Relaxed surfaces of ZnB2Co2 (Pmmn)

Miller indices refer to the conventional cell with roughly a = 3.0 Å, b = 2.8 Å, c = 10.6 Å. A slab's termination, or an adsorbate's site, needn't be the most stable one. Unless it was free, the lattice is the bulk crystal's, which may come from another functional.

A (001) slab (4 B, 4 Co and 2 Zn atoms), relaxed in RPBE:
10
Lattice="2.863 0 0 0 3.0218 0 0 0 23.1341" pbc="T T F"
Zn 2.147 2.266 7.022
Co 0.716 0.755 8.673
B 2.147 2.266 9.283
B 2.147 0.755 10.265
Co 0.716 2.266 10.759
Co 2.147 0.755 12.375
B 0.716 2.266 12.869
B 0.716 0.755 13.851
Co 2.147 2.266 14.461
Zn 0.716 0.755 16.112

A (001) slab with C added as an adsorbate (16 B, 1 C, 16 Co and 8 Zn atoms), relaxed in RPBE with the first 20 atoms held:
41
Lattice="0 6.0435 0 -5.7259 -3.0218 0 0 0 23.1341" pbc="T T F"
Zn -3.579 -0.755 5.772
Zn -3.579 2.266 5.772
Zn -0.716 2.266 5.772
Zn -0.716 5.288 5.772
Co -5.01 -2.266 7.423
Co -5.01 0.755 7.423
Co -2.147 0.755 7.423
Co -2.147 3.777 7.423
B -3.579 -0.755 8.033
B -3.579 2.266 8.033
B -0.716 2.266 8.033
B -0.716 5.288 8.033
B -3.579 0.755 9.015
B -0.716 0.755 9.015
B -3.579 3.777 9.015
B -0.716 3.777 9.015
Co -5.01 -0.755 9.509
Co -2.147 -0.755 9.509
Co -5.01 2.266 9.509
Co -2.147 2.266 9.509
Co -0.715 0.74 11.108
Co -3.579 0.756 11.14
Co -3.579 3.777 11.14
Co -0.715 3.792 11.108
B -5.029 -0.755 11.607
B -2.175 -0.756 11.637
B -4.982 2.266 11.637
B -2.127 2.266 11.607
B -5.016 -2.27 12.631
B -5.016 0.759 12.631
B -2.14 0.752 12.63
B -2.14 3.781 12.63
Co -0.715 2.266 13.138
Co -0.716 5.288 13.152
Co -3.696 -0.755 13.252
Co -3.459 2.266 13.253
Zn -5.037 -2.302 14.955
Zn -2.117 0.719 14.956
Zn -5.037 0.791 14.956
Zn -2.117 3.814 14.956
C -0.713 5.288 15.319

A (001) slab with O added as an adsorbate (16 B, 16 Co, 1 O and 8 Zn atoms), relaxed in RPBE with the first 20 atoms held:
41
Lattice="0 6.0435 0 -5.7259 -3.0218 0 0 0 23.1341" pbc="T T F"
Zn -3.579 -0.755 5.772
Zn -3.579 2.266 5.772
Zn -0.716 2.266 5.772
Zn -0.716 5.288 5.772
Co -5.01 -2.266 7.423
Co -5.01 0.755 7.423
Co -2.147 0.755 7.423
Co -2.147 3.777 7.423
B -3.579 -0.755 8.033
B -3.579 2.266 8.033
B -0.716 2.266 8.033
B -0.716 5.288 8.033
B -3.579 0.755 9.015
B -0.716 0.755 9.015
B -3.579 3.777 9.015
B -0.716 3.777 9.015
Co -5.01 -0.755 9.509
Co -2.147 -0.755 9.509
Co -5.01 2.266 9.509
Co -2.147 2.266 9.509
Co -3.579 0.761 11.12
Co -0.716 0.755 11.135
Co -3.579 3.771 11.12
Co -0.716 3.777 11.135
B -5.028 -0.755 11.623
B -2.13 -0.755 11.623
B -5.003 2.266 11.615
B -2.154 2.266 11.615
B -5.001 -2.262 12.61
B -5.001 0.751 12.61
B -2.156 0.751 12.61
B -2.156 3.781 12.61
Co -3.579 -0.755 13.134
Co -3.579 2.266 13.218
Co -0.78 2.266 13.249
Co -0.652 5.288 13.249
Zn -5.029 -2.291 14.9
Zn -5.029 0.78 14.9
Zn -2.128 0.78 14.9
Zn -2.128 3.753 14.9
O -3.579 -0.755 15.411
